Relaxed crystal structures

W2GeSi3 (P4/nmm), relaxed in r2SCAN:
{"group": "P4/nmm", "origin": 2, "cell": {"a": 3.238, "c": 15.822}, "sites": [["Ge", "2c", 0.25, 0.25, 0.047], ["W", "2c", 0.75, 0.75, 0.1317], ["Si", "2c", 0.25, 0.25, 0.2129], ["Si", "2c", 0.75, 0.75, 0.2956], ["W", "2c", 0.25, 0.25, 0.377], ["Si", "2c", 0.75, 0.75, 0.4581]]}

WAlGe (Fdd2), relaxed in r2SCAN:
{"group": "Fdd2", "cell": {"a": 4.827, "b": 8.836, "c": 8.391}, "sites": [["W", "8a", 0, 0, 0], ["Al", "8a", 0, 0, 0.3381], ["Ge", "8a", 0, 0, 0.6617]]}

W2AlGeSi2 (P4mm), relaxed in r2SCAN:
{"group": "P4mm", "cell": {"a": 3.236, "c": 8.126}, "sites": [["W", "1a", 0, 0, 0], ["Al", "1b", 0.5, 0.5, 0.1774], ["Ge", "1a", 0, 0, 0.3496], ["W", "1b", 0.5, 0.5, 0.5245], ["Si", "1a", 0, 0, 0.6839], ["Si", "1b", 0.5, 0.5, 0.8501]]}

W2GaGeSi2 (Aem2), relaxed in r2SCAN:
{"group": "Aem2", "cell": {"a": 9.208, "b": 4.599, "c": 8.081}, "sites": [["W", "4c", 0.1344, 0.25, 0], ["Ga", "4c", 0.1247, 0.25, 0.3308], ["Ge", "4c", 0.1246, 0.25, 0.6609], ["W", "4c", 0.3832, 0.25, 0.5005], ["Si", "4c", 0.3755, 0.25, 0.835], ["Si", "4c", 0.3753, 0.25, 0.1647]]}

W2AlGeSi2 (Aem2), relaxed in r2SCAN:
{"group": "Aem2", "cell": {"a": 9.189, "b": 4.589, "c": 8.083}, "sites": [["W", "4c", 0.1346, 0.25, 0], ["Al", "4c", 0.1238, 0.25, 0.3303], ["Ge", "4c", 0.1234, 0.25, 0.6602], ["W", "4c", 0.3837, 0.25, 0.5003], ["Si", "4c", 0.3749, 0.25, 0.8341], ["Si", "4c", 0.3741, 0.25, 0.1651]]}

W2AlGeB2 (Amm2), relaxed in PBEsol:
{"group": "Amm2", "cell": {"a": 3.132, "b": 3.204, "c": 13.786}, "sites": [["W", "2a", 0, 0, 0.4106], ["Al", "2a", 0, 0, 0.2055], ["B", "2a", 0, 0, 0.039], ["W", "2b", 0.5, 0, 0.5965], ["Ge", "2b", 0.5, 0, 0.8045], ["B", "2b", 0.5, 0, 0.9737]]}

W6Al4Ge3Si4 (I4/mmm), relaxed in r2SCAN:
{"group": "I4/mmm", "cell": {"a": 3.264, "c": 46.207}, "sites": [["Ge", "2a", 0, 0, 0], ["Al", "4e", 0, 0, 0.47], ["W", "4e", 0, 0, 0.0587], ["Ge", "4e", 0, 0, 0.4114], ["Al", "4e", 0, 0, 0.1191], ["W", "4e", 0, 0, 0.3496], ["Si", "4e", 0, 0, 0.1763], ["Si", "4e", 0, 0, 0.2944], ["W", "4e", 0, 0, 0.2332]]}

W2Co3Ge (P63/mmc), relaxed in PBEsol:
{"group": "P6_3/mmc", "cell": {"a": 4.762, "c": 7.396}, "sites": [["W", "4f", "1/3", "2/3", 0.0662], ["Ge", "2a", 0, 0, 0], ["Co", "6h", 0.8273, 0.6546, 0.25]]}
